Relaxed surfaces of ZrZn3 (P63/mmc)

Miller indices refer to the conventional cell with roughly a = 5.8 Å, c = 4.3 Å. A slab's termination, or an adsorbate's site, needn't be the most stable one. Unless it was free, the lattice is the bulk crystal's, which may come from another functional.

A (0001) slab with OH added as an adsorbate (1 H, 1 O, 36 Zn and 12 Zr atoms), relaxed in RPBE with the first 24 atoms held:
50
Lattice="0 10.3033 0 -8.9229 5.1516 0 0 0 21.6475" pbc="T T F"
Zn -1.36 0.785 6.177
Zn -2.974 3.581 6.177
Zn -7.562 5.937 6.177
Zn -4.335 5.937 6.177
Zn -1.614 5.937 6.177
Zn -5.949 8.732 6.177
Zn 0 8.732 6.177
Zn -7.309 11.089 6.177
Zn -4.588 11.089 6.177
Zr -5.949 3.434 6.4
Zr 0 3.434 6.4
Zr -2.974 8.586 6.4
Zr -2.974 1.717 8.339
Zr -5.949 6.869 8.339
Zr 0 6.869 8.339
Zn 0 1.633 8.515
Zn -7.509 4.335 8.515
Zn -4.388 4.335 8.515
Zn -1.56 4.335 8.515
Zn -2.974 6.784 8.515
Zn -7.363 9.487 8.515
Zn -4.535 9.487 8.515
Zn -1.414 9.487 8.515
Zn -5.949 11.936 8.515
Zn -1.401 0.809 10.626
Zn -2.974 3.532 10.626
Zn -1.573 5.96 10.626
Zn 0 8.685 10.626
Zn -7.351 11.114 10.626
Zn -4.547 11.113 10.626
Zn -7.446 6.004 10.699
Zn -4.449 6.003 10.699
Zn -5.948 8.6 10.699
Zr -0.009 3.44 10.804
Zr -2.964 8.592 10.807
Zr -5.949 13.727 10.804
Zr -0.002 6.87 12.735
Zr -2.974 12.018 12.735
Zn -0.051 1.539 12.939
Zn -4.281 4.335 12.939
Zn -2.922 6.688 12.94
Zn -7.309 9.58 12.939
Zn -4.592 9.581 12.94
Zn -7.615 14.641 12.939
Zn -1.59 4.351 12.987
Zn -1.382 9.505 12.99
Zn -5.95 11.903 12.987
Zr -5.945 6.871 13.105
O -5.939 6.874 15.034
H -5.921 6.885 15.997

A (0001) slab (36 Zn and 12 Zr atoms), relaxed in RPBE with the first 24 atoms held:
48
Lattice="0 10.3033 0 -8.9229 5.1516 0 0 0 21.6475" pbc="T T F"
Zn -1.36 0.785 6.177
Zn -2.974 3.581 6.177
Zn -7.562 5.937 6.177
Zn -4.335 5.937 6.177
Zn -1.614 5.937 6.177
Zn -5.949 8.732 6.177
Zn 0 8.732 6.177
Zn -7.309 11.089 6.177
Zn -4.588 11.089 6.177
Zr -5.949 3.434 6.4
Zr 0 3.434 6.4
Zr -2.974 8.586 6.4
Zr -2.974 1.717 8.339
Zr -5.949 6.869 8.339
Zr 0 6.869 8.339
Zn 0 1.633 8.515
Zn -7.509 4.335 8.515
Zn -4.388 4.335 8.515
Zn -1.56 4.335 8.515
Zn -2.974 6.784 8.515
Zn -7.363 9.487 8.515
Zn -4.535 9.487 8.515
Zn -1.414 9.487 8.515
Zn -5.949 11.936 8.515
Zn -2.973 3.521 10.638
Zn -7.506 5.97 10.642
Zn -4.391 5.969 10.642
Zn -1.564 5.964 10.638
Zn -5.949 8.668 10.642
Zn -0.002 8.675 10.638
Zn -7.36 11.12 10.638
Zn -4.54 11.119 10.638
Zn -1.411 11.115 10.638
Zr -0.001 3.435 10.825
Zr -2.973 8.587 10.827
Zr -5.949 13.736 10.825
Zr -5.948 6.869 12.749
Zr -0.004 6.87 12.741
Zr -2.975 12.017 12.741
Zn -0.001 1.558 12.975
Zn -4.323 4.369 12.975
Zn -1.61 4.362 12.984
Zn -2.973 6.709 12.976
Zn -7.301 9.527 12.975
Zn -4.599 9.526 12.976
Zn -1.365 9.515 12.986
Zn -5.95 11.88 12.984
Zn -7.574 14.675 12.975
